Relaxed surfaces of TiPdGe (Pnma)

Miller indices refer to the conventional cell with roughly a = 6.4 Å, b = 3.8 Å, c = 7.6 Å. A slab's termination, or an adsorbate's site, needn't be the most stable one. Unless it was free, the lattice is the bulk crystal's, which may come from another functional.

A (210) slab (12 Ge, 12 Pd and 12 Ti atoms), relaxed in RPBE:
36
Lattice="7.6634 0 0 0 10.1469 0 0 0 20.8571" pbc="T T F"
Ge 0.921 0.243 7.289
Ge 2.91 5.316 7.289
Ti 2.392 2.759 7.712
Ti 1.44 7.833 7.712
Pd 0.514 4.962 7.947
Pd 3.318 10.036 7.947
Pd 7.261 2.224 8.132
Pd 4.234 7.297 8.132
Ge 4.826 1.864 8.175
Ge 6.67 6.938 8.175
Ti 5.2 4.511 8.417
Ti 6.295 9.584 8.417
Ge 0.917 3.308 9.917
Ge 2.914 8.382 9.917
Ti 1.462 0.627 10.031
Ti 2.37 5.701 10.031
Pd 3.362 2.772 10.236
Pd 0.469 7.846 10.236
Pd 4.301 0.241 10.622
Pd 7.194 5.314 10.622
Ti 6.202 2.386 10.826
Ti 5.293 7.46 10.826
Ge 4.749 4.779 10.94
Ge 6.746 9.852 10.94
Ti 1.368 3.576 12.44
Ti 2.463 8.649 12.44
Pd 0.402 0.79 12.726
Ge 2.838 1.149 12.682
Pd 3.43 5.863 12.726
Ge 0.994 6.222 12.682
Pd 4.346 3.124 12.911
Pd 7.149 8.198 12.911
Ti 5.271 0.254 13.145
Ti 6.224 5.327 13.145
Ge 6.742 2.77 13.568
Ge 4.753 7.844 13.568

A (210) slab with H added as an adsorbate (12 Ge, 1 H, 12 Pd and 12 Ti atoms), relaxed in RPBE with the first 18 atoms held:
37
Lattice="7.6634 0 0 0 10.1469 0 0 0 20.8571" pbc="T T F"
Ge 0.921 0.243 6.039
Ge 2.91 5.316 6.039
Ti 2.392 2.759 6.462
Ti 1.44 7.833 6.462
Pd 0.514 4.962 6.697
Pd 3.318 10.036 6.697
Ge 4.826 1.864 6.925
Pd 7.261 2.224 6.882
Ge 6.67 6.938 6.925
Pd 4.234 7.297 6.882
Ti 5.2 4.511 7.167
Ti 6.295 9.584 7.167
Ge 0.917 3.308 8.667
Ge 2.914 8.382 8.667
Ti 1.462 0.627 8.781
Ti 2.37 5.701 8.781
Pd 3.362 2.772 8.986
Pd 0.469 7.846 8.986
Pd 7.185 5.307 9.341
Pd 4.311 0.232 9.358
Ti 6.225 2.365 9.591
Ti 5.295 7.459 9.574
Ge 4.748 4.776 9.686
Ge 6.758 9.852 9.715
Ti 1.361 3.573 11.175
Ti 2.426 8.701 11.227
Ge 2.832 1.195 11.371
Ge 0.975 6.221 11.377
Pd 3.418 5.897 11.453
Pd 0.389 0.777 11.586
Pd 4.355 3.15 11.662
Pd 7.169 8.213 11.746
Ti 5.257 0.286 11.895
Ti 6.206 5.354 11.886
Ge 6.745 2.809 12.323
Ge 4.749 7.871 12.293
H 0.846 9.297 12.375

A (210) slab with H added as an adsorbate (12 Ge, 1 H, 12 Pd and 12 Ti atoms), relaxed in RPBE with the first 18 atoms held:
37
Lattice="7.6634 0 0 0 10.1469 0 0 0 20.8571" pbc="T T F"
Ge 0.921 0.243 6.039
Ge 2.91 5.316 6.039
Ti 2.392 2.759 6.462
Ti 1.44 7.833 6.462
Pd 0.514 4.962 6.697
Pd 3.318 10.036 6.697
Ge 4.826 1.864 6.925
Pd 7.261 2.224 6.882
Ge 6.67 6.938 6.925
Pd 4.234 7.297 6.882
Ti 5.2 4.511 7.167
Ti 6.295 9.584 7.167
Ge 0.917 3.308 8.667
Ge 2.914 8.382 8.667
Ti 1.462 0.627 8.781
Ti 2.37 5.701 8.781
Pd 3.362 2.772 8.986
Pd 0.469 7.846 8.986
Pd 4.312 0.235 9.333
Pd 7.188 5.308 9.374
Ti 6.194 2.38 9.562
Ti 5.284 7.444 9.572
Ge 4.727 4.789 9.695
Ge 6.745 9.848 9.687
Ti 1.386 3.601 11.206
Ti 2.448 8.656 11.163
Pd 0.439 0.786 11.447
Ge 2.872 1.171 11.374
Ge 0.989 6.233 11.417
Pd 3.424 5.858 11.582
Pd 7.14 8.201 11.659
Pd 4.325 3.161 11.766
Ti 5.296 0.308 11.887
Ti 6.186 5.328 11.9
Ge 6.763 2.753 12.277
Ge 4.735 7.916 12.272
H 4.344 4.742 12.725
